Relaxed point defects in LiCu3P4Y8O8 (P-3m1)

Each is one defect in a periodic cell, named by the atoms that it adds and removes. Nearby atoms may have rearranged, and its site needn't be the most stable one. Unless it was free, the lattice is the bulk crystal's, which may come from another functional.

Li in place of one P atom (Cu18Li7O48P23Y48, charge -4, atomic moments summing to 1.2 μB), relaxed in r2SCAN:
144
Lattice="11.6312 6.7153 0 0 13.4305 0 0 0 14.1028" pbc="T T T"
O 3.892 4.329 0.839
O 1.802 7.892 0.832
O 5.934 7.919 0.842
O 9.611 7.879 0.798
O 0.01 11.113 0.805
O 7.741 11.203 0.823
O 9.696 14.541 0.823
O 2.006 14.58 0.809
O 5.831 14.561 0.818
O 3.902 11.217 1
O 11.601 11.199 1.005
O 7.765 17.88 1.007
Y 2.072 5.656 1.373
Y 5.702 5.682 1.386
Y 3.857 8.802 1.378
Y 7.777 8.988 1.393
Y 5.839 12.34 1.437
Y 9.664 12.316 1.445
Y 3.895 15.63 1.386
Y 7.766 15.644 1.438
Y 11.597 15.674 1.392
Y 9.768 5.657 1.492
Y 11.626 8.861 1.488
Y 1.878 12.336 1.466
Li 0.03 4.488 3.071
Li 7.731 4.5 3.077
Li 3.884 11.154 3.063
Li 0 0.002 3.498
Cu 3.882 4.467 3.526
P 3.873 6.703 3.494
Cu 1.934 7.811 3.532
Cu 5.8 7.842 3.53
P 7.759 13.446 3.508
Cu 2.005 14.541 3.549
P 1.95 3.342 3.561
P 7.736 6.734 3.562
Cu 9.685 7.855 3.559
P 1.957 10.036 3.559
P 5.824 10.076 3.57
P 9.684 10.102 3.556
Cu 0.029 11.148 3.56
Cu 7.748 11.213 3.561
P 3.919 13.414 3.557
P 11.627 13.432 3.567
Cu 5.83 14.56 3.561
Cu 9.697 14.557 3.559
P 5.816 16.785 3.566
P 9.694 16.796 3.554
Y 3.881 2.243 5.634
Y 1.926 5.572 5.624
Y 5.846 5.595 5.616
Y 9.688 5.609 5.577
Y 0.01 8.947 5.636
Y 3.866 8.976 5.622
Y 7.744 8.956 5.633
Y 11.624 8.958 5.58
Y 1.96 12.296 5.596
Y 5.787 12.306 5.629
Y 9.717 12.285 5.623
Y 7.767 15.701 5.628
O 0.004 4.493 6.213
O 3.886 4.483 6.216
O 7.74 4.472 6.211
O 1.942 7.819 6.218
O 5.801 7.837 6.216
O 9.644 7.866 6.24
O 0.01 11.155 6.228
O 3.895 11.181 6.221
O 7.746 11.202 6.216
O 9.696 14.543 6.214
O 1.97 14.559 6.226
O 5.826 14.558 6.217
O 3.889 2.251 7.909
O 1.946 5.587 7.9
O 5.82 5.606 7.901
O 9.704 5.604 7.897
O 0.005 8.935 7.911
O 11.626 8.943 7.898
O 3.864 8.951 7.902
O 7.724 8.967 7.914
O 1.935 12.316 7.907
O 5.814 12.328 7.906
O 9.683 12.304 7.905
O 7.767 15.667 7.905
Y 1.952 1.133 8.462
Y 0.002 4.463 8.47
Y 3.884 4.465 8.476
Y 7.765 4.488 8.467
Y 1.923 7.834 8.479
Y 5.819 7.847 8.476
Y 9.665 7.847 8.466
Y 0.003 11.173 8.462
Y 3.869 11.196 8.478
Y 7.742 11.172 8.474
Y 5.799 14.574 8.475
Y 9.719 14.553 8.473
P 1.926 3.353 10.546
P 5.831 3.365 10.546
P 1.938 10.085 10.549
P 5.799 10.09 10.545
P 11.624 13.413 10.544
Cu 1.931 5.585 10.587
Cu 5.829 5.596 10.581
P 3.875 6.716 10.604
P 7.759 6.71 10.55
P 11.629 6.717 10.608
Cu 3.871 8.965 10.585
Cu 11.619 8.955 10.567
P 9.677 10.066 10.555
Cu 1.945 12.319 10.564
Cu 5.806 12.325 10.563
Cu 9.692 12.297 10.56
P 3.872 13.449 10.554
P 7.754 13.434 10.608
Cu 7.768 15.678 10.561
P 9.707 16.784 10.552
Cu 9.696 19.021 10.564
Li 3.88 2.277 11.016
Li 0.029 8.932 11.01
Li 7.716 8.941 11.014
Y 1.908 1.111 12.697
Y 3.89 4.635 12.734
Y 2.066 7.749 12.727
Y 5.673 7.765 12.736
Y 9.706 7.818 12.694
Y 0.005 11.22 12.695
Y 3.867 11.245 12.741
Y 7.738 11.226 12.68
Y 9.674 14.52 12.681
Y 5.851 14.552 12.676
Y 7.808 17.898 12.748
Y 11.589 11.15 12.752
O 7.755 8.992 13.09
O 3.899 15.643 13.094
O 11.594 15.663 13.092
O 1.81 5.503 13.257
O 5.961 5.533 13.264
O 11.625 8.941 13.293
O 3.856 9.112 13.26
O 1.936 12.316 13.281
O 5.807 12.329 13.28
O 9.685 12.299 13.283
O 7.774 15.676 13.28
O 9.704 19.028 13.295

Li in place of one P atom (Cu18Li7O48P23Y48, charge +1, atomic moments summing to 0.5 μB), loosely relaxed in r2SCAN:
144
Lattice="11.6312 6.7153 0 0 13.4305 0 0 0 14.1028" pbc="T T T"
O 3.901 4.487 0.784
O 5.819 7.849 0.819
O 9.652 7.816 0.801
O 1.935 7.878 0.8
O 7.762 11.175 0.813
O 1.942 14.523 0.782
O 5.808 14.555 0.804
O 9.713 14.553 0.812
O 11.621 17.897 0.819
O 0.011 4.471 0.993
O 3.889 11.215 0.958
O 7.74 17.886 0.959
Y 3.866 2.245 1.336
Y 5.808 5.616 1.393
Y 1.991 5.661 1.357
Y 7.746 8.947 1.383
Y 11.601 8.875 1.358
Y 0.003 8.964 1.383
Y 3.879 8.96 1.406
Y 1.919 12.307 1.391
Y 5.85 12.326 1.396
Y 9.655 12.334 1.385
Y 7.758 15.633 1.397
Y 9.688 19.022 1.408
Li 0.008 4.472 3.001
Li 3.895 11.237 3.291
Li 7.724 17.872 3.29
Cu 1.892 1.107 3.506
P 5.715 3.339 3.529
Cu 3.863 4.522 3.511
P 0.056 6.691 3.543
P 3.838 6.726 3.503
P 7.719 6.712 3.528
P 11.599 6.746 3.504
Cu 5.79 7.837 3.535
Cu 9.643 7.81 3.531
Cu 1.936 7.887 3.532
P 9.743 10.035 3.544
P 1.926 10.104 3.528
P 5.847 10.072 3.525
Cu 7.806 11.177 3.537
P 7.766 13.426 3.491
P 3.843 13.528 3.529
Cu 5.832 14.54 3.526
Cu 9.732 14.518 3.537
P 9.708 16.765 3.526
Cu 11.62 17.93 3.535
Li 1.934 3.359 3.601
Y 9.667 5.582 5.645
Y 7.751 8.946 5.647
Y 0.006 8.961 5.648
Y 3.876 8.984 5.646
Y 9.735 12.288 5.643
Y 3.871 2.243 5.694
Y 1.946 5.621 5.698
Y 5.829 5.594 5.658
Y 11.612 8.935 5.697
Y 1.948 12.302 5.659
Y 5.828 12.311 5.652
Y 7.76 15.659 5.651
O 0.02 4.466 6.209
O 3.906 4.497 6.25
O 5.809 7.841 6.207
O 9.67 7.816 6.226
O 1.944 7.864 6.227
O 3.892 11.211 6.176
O 7.768 11.187 6.203
O 1.935 14.517 6.249
O 5.825 14.544 6.22
O 9.705 14.542 6.202
O 7.746 17.886 6.175
O 11.624 17.911 6.207
O 1.944 5.61 7.932
O 5.841 5.608 7.911
O 11.621 8.941 7.932
O 3.88 8.972 7.9
O 7.749 8.952 7.923
O 1.94 12.286 7.911
O 5.831 12.309 7.899
O 9.702 12.306 7.896
O 3.879 15.668 7.946
O 7.765 15.657 7.898
O 11.63 15.674 7.923
O 9.68 19.015 7.899
Y 0.002 4.475 8.492
Y 3.892 4.471 8.501
Y 5.821 7.85 8.479
Y 9.671 7.833 8.493
Y 1.929 7.854 8.493
Y 3.889 11.198 8.477
Y 7.764 11.172 8.476
Y 1.95 14.54 8.501
Y 5.806 14.555 8.489
Y 9.714 14.552 8.476
Y 7.756 17.895 8.476
Y 11.621 17.896 8.479
P 1.925 3.365 10.568
P 5.83 3.367 10.567
Cu 1.941 5.603 10.564
Cu 5.824 5.6 10.564
P 3.882 6.722 10.604
P 7.756 6.705 10.566
Cu 11.626 8.949 10.564
Cu 3.882 8.96 10.563
P 1.949 10.075 10.565
P 5.807 10.083 10.566
P 9.698 10.08 10.569
Cu 1.94 12.302 10.565
Cu 5.82 12.313 10.562
Cu 9.696 12.309 10.566
P 3.876 13.414 10.567
P 7.757 13.429 10.598
P 11.627 13.421 10.569
Cu 7.756 15.665 10.562
P 9.68 16.79 10.566
Cu 9.69 19.02 10.564
P 11.627 20.138 10.604
Li 7.75 8.955 10.805
Li 3.879 15.668 10.848
Li 11.629 15.671 10.803
Y 3.889 4.512 12.646
Y 1.958 7.843 12.648
Y 9.695 7.813 12.649
Y 1.913 14.521 12.646
Y 0.001 4.476 12.679
Y 5.791 7.834 12.664
Y 3.888 11.199 12.678
Y 7.757 11.202 12.657
Y 5.839 14.536 12.657
Y 9.685 14.542 12.657
Y 7.753 17.895 12.679
Y 11.619 17.929 12.663
O 3.874 2.241 13.113
O -0.001 8.962 13.14
O 7.747 8.951 13.14
O 1.92 5.601 13.245
O 11.617 8.966 13.245
O 5.85 5.601 13.258
O 3.881 8.99 13.268
O 1.952 12.277 13.257
O 5.814 12.302 13.266
O 9.716 12.298 13.266
O 7.762 15.676 13.266
O 9.663 19.004 13.269

Li in place of one P atom (Cu18Li7O48P23Y48, charge -1, atomic moments summing to 0.6 μB), loosely relaxed in r2SCAN:
144
Lattice="11.6312 6.7153 0 0 13.4305 0 0 0 14.1028" pbc="T T T"
O 1.933 1.124 0.827
O 3.887 4.487 0.816
O 5.807 7.831 0.822
O 9.648 7.791 0.805
O 1.954 7.893 0.806
O 7.745 11.023 0.835
O 0.001 11.201 0.823
O 5.682 14.627 0.828
O 9.834 14.643 0.836
O 7.74 4.479 0.996
O 3.865 11.203 0.999
O 0.232 4.339 1.06
Y 9.464 12.443 1.349
Y 3.847 2.259 1.385
Y 5.799 5.604 1.421
Y 2.026 5.705 1.394
Y 11.571 8.824 1.396
Y 7.738 8.895 1.377
Y 0.044 8.997 1.376
Y 3.896 8.964 1.425
Y 1.923 12.332 1.431
Y 5.951 12.39 1.353
Y 7.753 15.512 1.353
Y 9.694 19.002 1.425
Li 11.477 11.283 2.889
Li 3.923 11.252 3.146
Li 7.724 17.838 3.149
Cu 3.775 4.5 3.531
P 3.87 6.742 3.515
P 11.604 6.71 3.507
Cu 5.811 7.845 3.546
Cu 9.639 7.79 3.541
Cu 1.949 7.9 3.538
Cu 7.796 11.174 3.535
P 7.757 13.429 3.506
Cu 5.816 14.547 3.524
Cu 9.728 14.526 3.532
Cu 11.622 17.907 3.547
Cu 1.866 1.2 3.58
P 5.716 3.361 3.552
Li 1.721 3.487 3.581
P 0.06 6.711 3.557
P 7.721 6.683 3.55
P 9.729 10.02 3.554
P 1.951 10.116 3.552
P 5.843 10.078 3.558
P 3.822 13.512 3.555
P 9.701 16.765 3.559
Y 5.821 5.577 5.634
Y 7.74 8.946 5.635
Y 3.892 9.002 5.638
Y 1.96 12.305 5.645
Y 5.824 12.307 5.64
Y 9.75 12.277 5.624
Y 3.894 15.65 5.637
Y 7.762 15.662 5.64
Y 11.627 15.685 5.635
Y 9.654 18.986 5.637
Y 1.961 5.695 5.676
Y 11.56 8.886 5.678
O 1.924 1.117 6.215
O 0.101 4.422 6.155
O 3.85 4.473 6.2
O 5.809 7.829 6.209
O 9.652 7.798 6.226
O 1.946 7.885 6.227
O -0.001 11.2 6.21
O 3.894 11.216 6.201
O 7.781 11.191 6.202
O 5.824 14.544 6.213
O 9.705 14.525 6.203
O 7.737 17.879 6.197
O 1.953 5.633 7.919
O 5.806 5.588 7.893
O 11.609 8.921 7.923
O 3.885 8.969 7.901
O 7.744 8.959 7.901
O 1.938 12.309 7.904
O 5.84 12.308 7.895
O 9.747 12.28 7.872
O 7.766 15.648 7.894
O 3.887 15.66 7.902
O 11.62 15.671 7.901
O 9.681 19.009 7.9
Y 3.879 4.448 8.476
Y 0.03 4.457 8.468
Y 5.828 7.848 8.476
Y 9.647 7.832 8.5
Y 1.918 7.873 8.502
Y 3.89 11.201 8.483
Y 7.774 11.169 8.475
Y 9.719 14.544 8.476
Y 1.965 14.554 8.483
Y 5.807 14.552 8.486
Y 7.749 17.89 8.478
Y 11.622 17.883 8.48
P 1.949 3.35 10.55
P 7.75 6.721 10.546
P 5.812 10.077 10.542
P 3.879 13.418 10.549
P 5.825 16.791 10.544
P 9.685 16.788 10.543
Cu 0.008 2.232 10.558
Cu 1.947 5.591 10.56
Cu 5.824 5.594 10.55
Cu 9.684 5.59 10.555
P 0.007 6.705 10.552
P 3.884 6.72 10.603
Cu 3.877 8.963 10.558
P 1.931 10.071 10.553
P 9.704 10.071 10.553
Cu 1.943 12.302 10.553
Cu 5.822 12.308 10.579
Cu 9.718 12.296 10.58
P 7.771 13.419 10.607
Cu 7.759 15.664 10.576
P 11.629 20.136 10.604
Li 7.751 8.982 10.992
Li 3.906 15.651 11.002
Li 11.603 15.655 10.997
Y 0.079 4.429 12.726
Y 3.895 4.509 12.668
Y 7.751 4.506 12.699
Y 1.969 7.842 12.652
Y 5.783 7.827 12.67
Y 9.699 7.804 12.651
Y 3.847 11.182 12.705
Y 7.771 11.326 12.722
Y 1.92 14.523 12.674
Y 5.947 14.473 12.719
Y 9.582 14.468 12.722
Y 11.623 17.94 12.671
O 3.844 2.259 13.106
O 7.746 8.912 13.103
O 0.031 8.98 13.104
O 5.7 12.236 13.249
O 7.758 15.806 13.249
O 1.955 5.623 13.256
O 5.83 5.6 13.274
O 11.612 8.922 13.259
O 3.887 8.979 13.274
O 9.875 12.206 13.302
O 1.942 12.308 13.284
O 9.676 19.005 13.274

Li in place of one P atom (Cu18Li7O48P23Y48, charge -3, atomic moments summing to 0.6 μB), loosely relaxed in r2SCAN:
144
Lattice="11.6312 6.7153 0 0 13.4305 0 0 0 14.1028" pbc="T T T"
O 3.924 4.5 0.779
O 5.83 7.844 0.817
O 9.659 7.8 0.806
O 1.949 7.879 0.806
O 7.747 11.035 0.839
O 1.939 14.497 0.78
O 5.673 14.632 0.841
O 9.823 14.634 0.839
O 11.629 17.89 0.817
O 0.163 4.383 1.031
O 7.749 4.497 0.995
O 3.857 11.184 0.996
Y 3.797 2.282 1.422
Y 5.799 5.614 1.425
Y 2.033 5.662 1.412
Y 11.619 8.839 1.413
Y 3.895 8.939 1.44
Y 7.759 8.909 1.388
Y 0.04 8.972 1.387
Y 1.915 12.316 1.425
Y 5.933 12.397 1.372
Y 9.516 12.413 1.377
Y 7.738 15.525 1.373
Y 9.712 19.016 1.44
Li 11.599 11.212 2.935
Li 3.908 11.237 3.142
Li 7.728 17.858 3.146
Cu 1.839 1.17 3.525
Cu 3.78 4.538 3.522
P 0.039 6.692 3.55
P 7.744 6.702 3.546
P 3.906 6.771 3.496
Cu 1.942 7.865 3.55
Cu 5.837 7.871 3.541
P 1.944 10.088 3.546
Cu 7.791 11.184 3.533
P 7.746 13.435 3.494
Cu 9.715 14.523 3.532
Cu 5.794 14.563 3.532
Cu 11.609 17.868 3.541
P 11.597 20.092 3.495
Li 1.858 3.402 3.608
P 5.73 3.382 3.557
Cu 9.668 7.814 3.551
P 9.736 10.048 3.551
P 5.841 10.098 3.56
P 3.816 13.489 3.557
P 9.682 16.755 3.561
Y 3.798 2.281 5.591
Y 5.835 5.593 5.633
Y 3.887 8.98 5.622
Y 7.757 8.962 5.625
Y 1.952 12.294 5.634
Y 5.796 12.32 5.624
Y 9.727 12.29 5.635
Y 7.738 15.679 5.625
Y 11.623 15.663 5.625
Y 9.672 19.001 5.622
Y -0.001 2.224 5.655
Y 1.952 5.604 5.654
O 3.927 4.536 6.247
O 5.823 7.846 6.21
O 9.666 7.812 6.217
O 1.941 7.868 6.217
O 3.888 11.197 6.2
O 7.762 11.203 6.208
O 11.621 11.198 6.222
O 1.909 14.474 6.248
O 5.817 14.549 6.201
O 9.687 14.535 6.209
O 7.753 17.894 6.2
O 11.625 17.897 6.21
O 3.861 2.246 7.888
O 1.947 5.608 7.925
O 5.845 5.615 7.913
O 11.625 8.938 7.925
O 3.887 8.952 7.898
O 7.755 8.971 7.9
O 1.936 12.274 7.914
O 5.818 12.316 7.892
O 9.692 12.311 7.906
O 7.75 15.663 7.893
O 11.615 15.658 7.9
O 9.698 19.017 7.898
Y 0.008 4.471 8.481
Y 3.885 4.458 8.476
Y 9.665 7.843 8.476
Y 1.916 7.853 8.476
Y 5.845 7.853 8.471
Y 3.881 11.187 8.472
Y 7.756 11.184 8.475
Y 1.958 14.549 8.477
Y 5.784 14.566 8.452
Y 9.7 14.55 8.476
Y 7.759 17.904 8.472
Y 11.628 17.871 8.472
P 5.822 3.367 10.539
Cu 5.835 5.602 10.546
P 0.003 6.703 10.55
P 5.809 10.078 10.542
Cu 1.942 12.29 10.546
P 3.871 13.418 10.54
P 9.683 16.789 10.544
Cu 0.007 2.234 10.56
P 1.947 3.351 10.557
Cu 1.945 5.59 10.562
P 3.885 6.717 10.598
P 7.762 6.73 10.551
Cu 3.877 8.957 10.552
P 1.929 10.056 10.551
P 9.703 10.074 10.55
Cu 5.812 12.312 10.58
Cu 9.705 12.303 10.585
P 0.001 13.42 10.599
P 7.756 13.428 10.619
Cu 7.75 15.67 10.579
Cu 9.69 19.023 10.552
Li 7.757 8.991 10.998
Li 11.599 15.646 11.001
Li 3.905 15.652 10.998
Y 0.07 4.435 12.741
Y 3.9 4.507 12.664
Y 7.761 4.517 12.712
Y 1.97 7.828 12.665
Y 5.796 7.828 12.675
Y 9.711 7.811 12.666
Y 3.844 11.166 12.714
Y 7.763 11.341 12.734
Y 1.924 14.513 12.664
Y 5.934 14.48 12.74
Y 9.565 14.467 12.734
Y 11.626 17.926 12.674
O 3.837 2.261 13.092
O 7.756 8.923 13.101
O 0.028 8.965 13.1
O 1.956 5.61 13.252
O 5.849 5.611 13.264
O 11.626 8.929 13.253
O 3.892 8.962 13.275
O 5.684 12.239 13.259
O 9.859 12.215 13.298
O 1.94 12.274 13.265
O 7.748 15.818 13.259
O 9.691 19.009 13.275

Li in place of one P atom (Cu18Li7O48P23Y48, charge -5, atomic moments summing to 0.6 μB), relaxed in r2SCAN:
144
Lattice="11.6312 6.7153 0 0 13.4305 0 0 0 14.1028" pbc="T T T"
O 3.889 4.337 0.839
O 1.81 7.892 0.832
O 5.929 7.916 0.843
O 9.57 7.899 0.808
O 0.014 11.064 0.817
O 7.744 11.209 0.826
O 9.687 14.539 0.825
O 2.049 14.606 0.82
O 5.835 14.552 0.82
O 3.926 11.203 1.004
O 11.604 11.235 1.007
O 7.733 17.862 1.008
Y 2.071 5.657 1.374
Y 5.702 5.681 1.386
Y 3.859 8.804 1.379
Y 7.763 8.997 1.39
Y 5.841 12.337 1.438
Y 9.665 12.318 1.447
Y 1.841 12.358 1.437
Y 3.911 15.639 1.38
Y 7.762 15.642 1.44
Y 11.595 15.655 1.385
Y 9.808 5.681 1.462
Y 11.628 8.814 1.46
Li 3.874 11.159 3.044
Li 0.031 4.477 3.05
Li 7.74 4.506 3.054
Li 0 0.002 3.522
Cu 3.884 4.467 3.528
P 3.873 6.704 3.497
Cu 1.932 7.809 3.535
Cu 5.799 7.844 3.533
Cu 0.029 11.145 3.543
P 7.759 13.446 3.514
Cu 2.007 14.541 3.542
P 1.951 3.342 3.567
P 7.734 6.733 3.566
Cu 9.683 7.856 3.552
P 1.958 10.035 3.566
P 5.818 10.079 3.58
P 9.684 10.103 3.557
Cu 7.746 11.212 3.566
P 3.92 13.413 3.56
P 11.627 13.426 3.578
Cu 5.83 14.561 3.566
Cu 9.698 14.556 3.563
P 5.821 16.788 3.577
P 9.693 16.796 3.556
Y 3.881 2.243 5.633
Y 1.924 5.57 5.624
Y 5.849 5.594 5.615
Y 9.697 5.613 5.575
Y 0.01 8.948 5.634
Y 11.624 8.947 5.578
Y 3.866 8.979 5.622
Y 7.744 8.956 5.631
Y 1.951 12.3 5.596
Y 5.784 12.304 5.629
Y 9.721 12.284 5.622
Y 7.767 15.705 5.628
O 0.004 4.492 6.216
O 3.885 4.483 6.218
O 7.742 4.473 6.215
O 1.943 7.82 6.22
O 5.801 7.836 6.218
O 9.637 7.87 6.244
O 0.009 11.148 6.234
O 3.893 11.182 6.225
O 7.748 11.203 6.216
O 9.695 14.545 6.215
O 1.978 14.562 6.233
O 5.826 14.556 6.219
O 3.89 2.252 7.907
O 1.947 5.588 7.899
O 5.819 5.607 7.9
O 9.703 5.605 7.893
O 0.005 8.935 7.907
O 11.627 8.942 7.895
O 3.865 8.951 7.902
O 7.723 8.967 7.91
O 1.935 12.315 7.905
O 5.816 12.328 7.905
O 9.682 12.306 7.903
O 7.766 15.665 7.903
Y 1.951 1.132 8.465
Y 0.001 4.463 8.47
Y 3.883 4.462 8.477
Y 7.766 4.488 8.468
Y 1.921 7.836 8.48
Y 5.822 7.848 8.477
Y 9.667 7.847 8.468
Y 0.002 11.175 8.465
Y 3.868 11.197 8.48
Y 7.744 11.168 8.474
Y 5.795 14.574 8.476
Y 9.721 14.556 8.473
P 1.926 3.357 10.532
P 5.82 3.359 10.544
P 7.756 6.709 10.535
P 1.94 10.083 10.536
P 5.811 10.083 10.544
P 9.678 10.07 10.543
P 3.875 13.447 10.543
P 11.625 13.426 10.542
P 9.703 16.783 10.541
Cu 1.929 5.589 10.584
Cu 5.827 5.591 10.578
P 3.875 6.716 10.6
P 11.628 6.717 10.606
Cu 3.876 8.966 10.582
Cu 11.62 8.959 10.575
Cu 1.947 12.318 10.573
Cu 5.809 12.32 10.559
Cu 9.695 12.303 10.555
P 7.754 13.434 10.597
Cu 7.761 15.677 10.556
Cu 9.692 19.019 10.573
Li 3.861 2.266 11.038
Li 7.735 8.931 11.035
Li 0.028 8.954 11.034
Y 1.848 1.077 12.727
Y 3.884 4.634 12.733
Y 2.068 7.756 12.726
Y 5.679 7.761 12.735
Y 9.765 7.784 12.724
Y 3.895 11.232 12.74
Y 7.747 11.222 12.68
Y 0.005 11.288 12.725
Y 5.844 14.546 12.675
Y 9.672 14.527 12.68
Y 11.587 11.184 12.754
Y 7.78 17.878 12.751
O 7.749 8.997 13.09
O 3.908 15.648 13.094
O 11.593 15.653 13.092
O 1.819 5.512 13.253
O 5.95 5.538 13.262
O 11.624 9.035 13.285
O 3.862 9.102 13.258
O 2.014 12.271 13.271
O 5.822 12.329 13.278
O 9.674 12.311 13.281
O 7.768 15.659 13.279
O 9.622 18.982 13.285

Li in place of one Y atom (Cu18Li7O48P24Y47, charge -2), relaxed in r2SCAN:
144
Lattice="11.6312 6.7153 0 0 13.4305 0 0 0 14.1028" pbc="T T T"
O 3.881 4.46 0.822
O 1.945 7.85 0.826
O 5.835 7.834 0.822
O 9.68 7.821 0.825
O 7.606 11.084 0.819
O 0.007 11.171 0.822
O 1.958 14.553 0.821
O 5.786 14.565 0.827
O 9.711 14.735 0.819
O 0.118 4.406 0.951
O 3.88 11.195 0.965
O 7.755 17.9 0.964
Li 9.599 12.355 1.101
Y 0 2.21 1.426
Y 3.874 2.241 1.417
Y 1.959 5.609 1.427
Y 5.8 5.601 1.437
Y 0.002 8.939 1.407
Y 3.891 8.935 1.438
Y 7.764 8.958 1.405
Y 1.922 12.32 1.438
Y 5.857 12.318 1.424
Y 7.765 15.628 1.426
Y 9.717 19.024 1.439
Li 11.464 11.287 2.898
Li 3.895 11.201 3.269
Li 7.754 17.885 3.272
Cu 7.811 11.2 3.406
Cu 9.712 14.494 3.405
Cu 1.928 1.145 3.549
P 1.887 3.387 3.55
P 5.789 3.353 3.535
Cu 3.849 4.471 3.549
P 3.892 6.716 3.498
P 7.753 6.705 3.536
Cu 1.962 7.85 3.549
Cu 5.828 7.839 3.546
Cu 9.69 7.805 3.549
P 1.947 10.077 3.538
Cu 0.002 11.176 3.546
P 0.007 13.416 3.497
P 7.754 13.43 3.549
P 3.867 13.454 3.536
Cu 5.813 14.55 3.545
P 0.041 6.736 3.612
P 9.695 10.025 3.614
P 5.846 10.074 3.553
P 9.707 16.759 3.554
Y 3.869 2.245 5.634
Y 1.888 5.589 5.619
Y 5.829 5.582 5.63
Y 3.891 8.975 5.637
Y 7.772 8.972 5.622
Y 11.613 8.997 5.619
Y 1.952 12.305 5.63
Y 5.844 12.301 5.619
Y 9.712 12.301 5.584
Y 7.771 15.647 5.618
Y 11.626 15.639 5.622
Y 9.684 19.007 5.637
O 0 4.474 6.23
O 3.877 4.479 6.208
O 1.965 7.849 6.226
O 5.819 7.826 6.21
O 9.69 7.806 6.226
O 0.006 11.188 6.21
O 3.882 11.2 6.189
O 7.752 11.184 6.234
O 1.939 14.548 6.209
O 5.797 14.557 6.218
O 9.696 14.557 6.234
O 7.753 17.897 6.188
O 3.865 2.243 7.924
O 1.939 5.603 7.901
O 5.814 5.594 7.9
O 0.003 8.948 7.918
O 11.623 8.95 7.9
O 3.896 8.961 7.908
O 7.761 8.951 7.918
O 1.942 12.312 7.9
O 5.817 12.318 7.896
O 9.691 12.309 7.887
O 7.751 15.663 7.896
O 9.694 19.001 7.907
Y 1.937 1.132 8.466
Y 3.866 4.467 8.466
Y 1.925 7.842 8.475
Y 5.843 7.846 8.469
Y 9.68 7.837 8.474
Y 0.005 11.163 8.469
Y 3.887 11.197 8.465
Y 7.766 11.184 8.48
Y 11.619 11.199 8.486
Y 9.705 14.538 8.48
Y 5.805 14.557 8.469
Y 7.75 17.894 8.465
P 1.924 3.364 10.576
P 5.822 3.365 10.564
Cu 1.935 5.595 10.587
Cu 5.818 5.594 10.561
P 3.877 6.716 10.606
P 7.752 6.701 10.562
Cu 3.881 8.956 10.559
Cu 11.629 8.956 10.586
P 1.949 10.079 10.562
P 5.809 10.078 10.576
P 9.7 10.077 10.564
Cu 1.941 12.309 10.561
Cu 5.816 12.311 10.579
Cu 9.695 12.308 10.629
P 3.873 13.419 10.564
P 7.752 13.43 10.6
P 11.629 13.419 10.565
Cu 7.754 15.668 10.579
P 9.684 16.788 10.576
Cu 9.692 19.021 10.56
P 11.63 20.142 10.608
Li 3.874 2.239 10.83
Li 0 8.946 10.895
Li 7.759 8.955 10.89
Y 1.915 1.107 12.677
Y 3.875 4.5 12.678
Y 1.972 7.827 12.682
Y 5.799 7.82 12.682
Y 9.715 7.806 12.682
Y 0.005 11.213 12.681
Y 3.881 11.195 12.706
Y 7.761 11.223 12.735
Y 5.825 14.544 12.681
Y 9.666 14.525 12.736
Y 7.749 17.902 12.705
Y 11.605 11.204 12.783
O 3.867 2.243 13.14
O 7.769 8.922 13.116
O 0.033 8.955 13.115
O 1.943 5.609 13.27
O 5.831 5.585 13.282
O 11.621 8.94 13.27
O 3.89 8.976 13.284
O 1.958 12.301 13.282
O 5.778 12.333 13.263
O 9.687 12.313 13.251
O 7.716 15.69 13.263
O 9.678 19 13.285
